Relaxed surfaces of Pr2Ni12Si7 (P-6)

Miller indices refer to the conventional cell with roughly a = 9.3 Å, c = 3.8 Å. A slab's termination, or an adsorbate's site, needn't be the most stable one. Unless it was free, the lattice is the bulk crystal's, which may come from another functional.

A (10-10) slab (12 Ni, 2 Pr and 7 Si atoms), relaxed in RPBE with the first 11 atoms held:
21
Lattice="3.7917 0 0 0 9.3516 0 0 0 22.3377" pbc="T T F"
Si 0 3.053 6.561
Ni 1.896 1.422 6.812
Ni 1.896 8.093 6.92
Si 0 0.014 7.145
Ni 0 5.31 7.081
Ni 1.896 3.712 7.815
Si 1.896 6.115 8.141
Ni 0 1.956 8.518
Ni 0 7.437 8.588
Ni 1.896 0.067 9.074
Si 1.896 2.295 9.877
Pr 0 4.697 10.149
Ni 1.896 7.165 10.382
Si 0 8.646 10.51
Ni 0 1.551 11.023
Ni 0 6.985 12.139
Ni 1.896 3.169 12.156
Si 1.896 5.753 12.47
Pr 1.896 9.273 12.834
Ni 0 4.648 13.13
Si 0 2.349 13.195

A (10-10) slab (12 Ni, 2 Pr and 7 Si atoms), relaxed in RPBE with the first 11 atoms held:
21
Lattice="3.7917 0 0 0 9.3516 0 0 0 22.3377" pbc="T T F"
Si 0 2.328 6.614
Ni 0 4.617 6.686
Pr 1.896 9.26 6.974
Si 1.896 5.712 7.35
Ni 1.896 3.151 7.668
Ni 0 6.947 7.653
Ni 0 1.58 8.792
Si 0 8.589 9.27
Ni 1.896 7.144 9.412
Pr 0 4.676 9.703
Si 1.896 2.295 9.961
Ni 1.896 0.049 10.582
Ni 0 1.78 11.245
Ni 0 7.528 11.324
Si 1.896 6.155 11.695
Ni 1.896 3.706 11.975
Ni 0 5.293 12.716
Si 0 0.048 12.862
Ni 1.896 8.152 12.915
Ni 1.896 1.418 12.969
Si 0 2.996 13.157

A (10-10) slab with H added as an adsorbate (1 H, 24 Ni, 4 Pr and 14 Si atoms), relaxed in RPBE with the first 22 atoms held:
43
Lattice="7.5834 0 0 0 9.3516 0 0 0 22.3377" pbc="T T F"
Si 0 3.053 6.561
Si 3.792 3.053 6.561
Ni 1.896 1.422 6.812
Ni 5.688 1.422 6.812
Ni 1.896 8.093 6.92
Ni 5.688 8.093 6.92
Si 0 0.014 7.145
Si 3.792 0.014 7.145
Ni 0 5.31 7.081
Ni 3.792 5.31 7.081
Ni 1.896 3.712 7.815
Ni 5.688 3.712 7.815
Si 1.896 6.115 8.141
Si 5.688 6.115 8.141
Ni 0 1.956 8.518
Ni 3.792 1.956 8.518
Ni 0 7.437 8.588
Ni 3.792 7.437 8.588
Ni 1.896 0.067 9.074
Ni 5.688 0.067 9.074
Si 1.896 2.295 9.877
Si 5.688 2.295 9.877
Pr 3.792 4.687 10.129
Pr 0 4.723 10.155
Ni 1.888 7.159 10.394
Ni 5.695 7.159 10.394
Si 0 8.614 10.536
Si 3.792 8.647 10.522
Ni 0 1.536 11.018
Ni 3.792 1.557 11.013
Ni 1.892 3.156 12.14
Ni 5.692 3.156 12.14
Ni 3.792 6.978 12.13
Ni 0 7.057 12.3
Si 1.889 5.733 12.431
Si 5.695 5.733 12.431
Pr 1.894 9.291 12.878
Pr 5.689 9.291 12.878
Ni 0 4.616 13.091
Ni 3.792 4.656 13.11
Si 0 2.34 13.199
Si 3.792 2.372 13.18
H 0 7.996 13.611

A (10-10) slab with H added as an adsorbate (1 H, 24 Ni, 4 Pr and 14 Si atoms), relaxed in RPBE with the first 22 atoms held:
43
Lattice="7.5834 0 0 0 9.3516 0 0 0 22.3377" pbc="T T F"
Si 0 3.053 6.561
Si 3.792 3.053 6.561
Ni 1.896 1.422 6.812
Ni 5.688 1.422 6.812
Ni 1.896 8.093 6.92
Ni 5.688 8.093 6.92
Si 0 0.014 7.145
Si 3.792 0.014 7.145
Ni 0 5.31 7.081
Ni 3.792 5.31 7.081
Ni 1.896 3.712 7.815
Ni 5.688 3.712 7.815
Si 1.896 6.115 8.141
Si 5.688 6.115 8.141
Ni 0 1.956 8.518
Ni 3.792 1.956 8.518
Ni 0 7.437 8.588
Ni 3.792 7.437 8.588
Ni 1.896 0.067 9.074
Ni 5.688 0.067 9.074
Si 1.896 2.295 9.877
Si 5.688 2.295 9.877
Pr 0 4.698 10.148
Pr 3.792 4.691 10.149
Ni 1.897 7.167 10.383
Ni 5.687 7.167 10.383
Si 0 8.627 10.521
Si 3.792 8.639 10.509
Ni 0 1.534 11.018
Ni 3.792 1.541 11.031
Ni 0 6.961 12.144
Ni 3.792 6.979 12.14
Ni 1.907 3.156 12.166
Ni 5.676 3.156 12.166
Si 1.898 5.738 12.465
Si 5.685 5.738 12.465
Pr 1.909 9.262 12.844
Pr 5.675 9.262 12.844
Si 0 2.38 13.13
Ni 3.792 4.637 13.131
Si 3.792 2.328 13.216
Ni 0 4.647 13.16
H 0 1.155 14.205

A (10-10) slab with H added as an adsorbate (1 H, 24 Ni, 4 Pr and 14 Si atoms), relaxed in RPBE with the first 22 atoms held:
43
Lattice="7.5834 0 0 0 9.3516 0 0 0 22.3377" pbc="T T F"
Si 0 2.328 6.614
Si 3.792 2.328 6.614
Ni 0 4.617 6.686
Ni 3.792 4.617 6.686
Pr 1.896 9.26 6.974
Pr 5.688 9.26 6.974
Si 1.896 5.712 7.35
Si 5.688 5.712 7.35
Ni 1.896 3.151 7.668
Ni 5.688 3.151 7.668
Ni 0 6.947 7.653
Ni 3.792 6.947 7.653
Ni 0 1.58 8.792
Ni 3.792 1.58 8.792
Si 0 8.589 9.27
Si 3.792 8.589 9.27
Ni 1.896 7.144 9.412
Ni 5.688 7.144 9.412
Pr 0 4.676 9.703
Pr 3.792 4.676 9.703
Si 1.896 2.295 9.961
Si 5.688 2.295 9.961
Ni 1.896 0.056 10.571
Ni 5.688 0.056 10.583
Ni 0.013 1.831 11.254
Ni 3.779 1.831 11.254
Ni 0.016 7.495 11.317
Ni 3.776 7.495 11.317
Si 5.688 6.13 11.689
Si 1.896 6.151 11.731
Ni 1.896 3.676 12.013
Ni 5.688 3.7 11.98
Si 3.839 0.031 12.705
Si 7.536 0.031 12.705
Ni 3.794 5.277 12.721
Ni 7.581 5.277 12.721
Ni 5.688 8.106 12.908
Ni 5.688 1.421 12.965
Ni 1.896 8.208 12.954
Ni 1.896 1.371 13.056
Si 3.799 2.999 13.194
Si 7.576 2.999 13.194
H 1.896 0.078 14.108

A (10-10) slab with H added as an adsorbate (1 H, 24 Ni, 4 Pr and 14 Si atoms), relaxed in RPBE with the first 22 atoms held:
43
Lattice="7.5834 0 0 0 9.3516 0 0 0 22.3377" pbc="T T F"
Si 0 2.328 6.614
Si 3.792 2.328 6.614
Ni 0 4.617 6.686
Ni 3.792 4.617 6.686
Pr 1.896 9.26 6.974
Pr 5.688 9.26 6.974
Si 1.896 5.712 7.35
Si 5.688 5.712 7.35
Ni 1.896 3.151 7.668
Ni 5.688 3.151 7.668
Ni 0 6.947 7.653
Ni 3.792 6.947 7.653
Ni 0 1.58 8.792
Ni 3.792 1.58 8.792
Si 0 8.589 9.27
Si 3.792 8.589 9.27
Ni 1.896 7.144 9.412
Ni 5.688 7.144 9.412
Pr 0 4.676 9.703
Pr 3.792 4.676 9.703
Si 1.896 2.295 9.961
Si 5.688 2.295 9.961
Ni 1.872 0.055 10.569
Ni 5.711 0.055 10.569
Ni 3.792 1.779 11.227
Ni 0 1.887 11.33
Ni 0 7.523 11.301
Ni 3.792 7.515 11.307
Si 1.904 6.143 11.677
Si 5.68 6.143 11.677
Ni 1.87 3.697 11.992
Ni 5.714 3.697 11.992
Ni 0 5.346 12.673
Ni 3.792 5.295 12.706
Si 0 0.048 12.796
Si 3.792 9.347 12.829
Ni 1.948 1.367 12.913
Ni 5.636 1.367 12.913
Ni 1.883 8.121 12.899
Ni 5.7 8.121 12.899
Si 3.792 3.01 13.134
Si 0 3.086 13.303
H 0 2.965 14.807

A (10-10) slab with S added as an adsorbate (24 Ni, 4 Pr, 1 S and 14 Si atoms), relaxed in RPBE with the first 22 atoms held:
43
Lattice="7.5834 0 0 0 9.3516 0 0 0 22.3377" pbc="T T F"
Si 0 3.053 6.561
Si 3.792 3.053 6.561
Ni 1.896 1.422 6.812
Ni 5.688 1.422 6.812
Ni 1.896 8.093 6.92
Ni 5.688 8.093 6.92
Si 0 0.014 7.145
Si 3.792 0.014 7.145
Ni 0 5.31 7.081
Ni 3.792 5.31 7.081
Ni 1.896 3.712 7.815
Ni 5.688 3.712 7.815
Si 1.896 6.115 8.141
Si 5.688 6.115 8.141
Ni 0 1.956 8.518
Ni 3.792 1.956 8.518
Ni 0 7.437 8.588
Ni 3.792 7.437 8.588
Ni 1.896 0.067 9.074
Ni 5.688 0.067 9.074
Si 1.896 2.295 9.877
Si 5.688 2.295 9.877
Pr 0 4.696 10.139
Pr 3.792 4.695 10.136
Ni 1.895 7.168 10.376
Ni 5.689 7.168 10.376
Si 3.792 8.635 10.52
Si 0 8.654 10.523
Ni 3.792 1.53 11.013
Ni 0 1.553 11.059
Ni 1.893 3.167 12.142
Ni 5.691 3.167 12.142
Ni 0 6.952 12.105
Ni 3.792 6.961 12.127
Si 1.9 5.733 12.46
Si 5.683 5.733 12.46
Pr 1.884 9.224 12.922
Pr 5.699 9.224 12.922
Ni 3.792 4.639 13.139
Ni 0 4.653 13.136
Si 3.792 2.345 13.162
Si 0 2.389 13.212
S 0 0.948 14.847

A (10-10) slab with S added as an adsorbate (24 Ni, 4 Pr, 1 S and 14 Si atoms), relaxed in RPBE with the first 22 atoms held:
43
Lattice="7.5834 0 0 0 9.3516 0 0 0 22.3377" pbc="T T F"
Si 0 3.053 6.561
Si 3.792 3.053 6.561
Ni 1.896 1.422 6.812
Ni 5.688 1.422 6.812
Ni 1.896 8.093 6.92
Ni 5.688 8.093 6.92
Si 0 0.014 7.145
Si 3.792 0.014 7.145
Ni 0 5.31 7.081
Ni 3.792 5.31 7.081
Ni 1.896 3.712 7.815
Ni 5.688 3.712 7.815
Si 1.896 6.115 8.141
Si 5.688 6.115 8.141
Ni 0 1.956 8.518
Ni 3.792 1.956 8.518
Ni 0 7.437 8.588
Ni 3.792 7.437 8.588
Ni 1.896 0.067 9.074
Ni 5.688 0.067 9.074
Si 1.896 2.295 9.877
Si 5.688 2.295 9.877
Pr 0 4.712 10.133
Pr 3.792 4.683 10.106
Ni 1.876 7.156 10.393
Ni 5.708 7.156 10.393
Si 0 8.615 10.547
Si 3.792 8.663 10.517
Ni 0 1.523 11.013
Ni 3.792 1.577 11.021
Ni 1.908 3.186 12.132
Ni 5.676 3.186 12.132
Ni 3.792 6.995 12.108
Ni 0 7.048 12.306
Si 1.905 5.719 12.376
Si 5.678 5.719 12.376
Pr 1.901 9.284 12.983
Pr 5.683 9.284 12.983
Si 0 2.407 13.115
Ni 0 4.656 13.13
Ni 3.792 4.669 13.111
Si 3.792 2.386 13.197
S 0 7.903 14.413
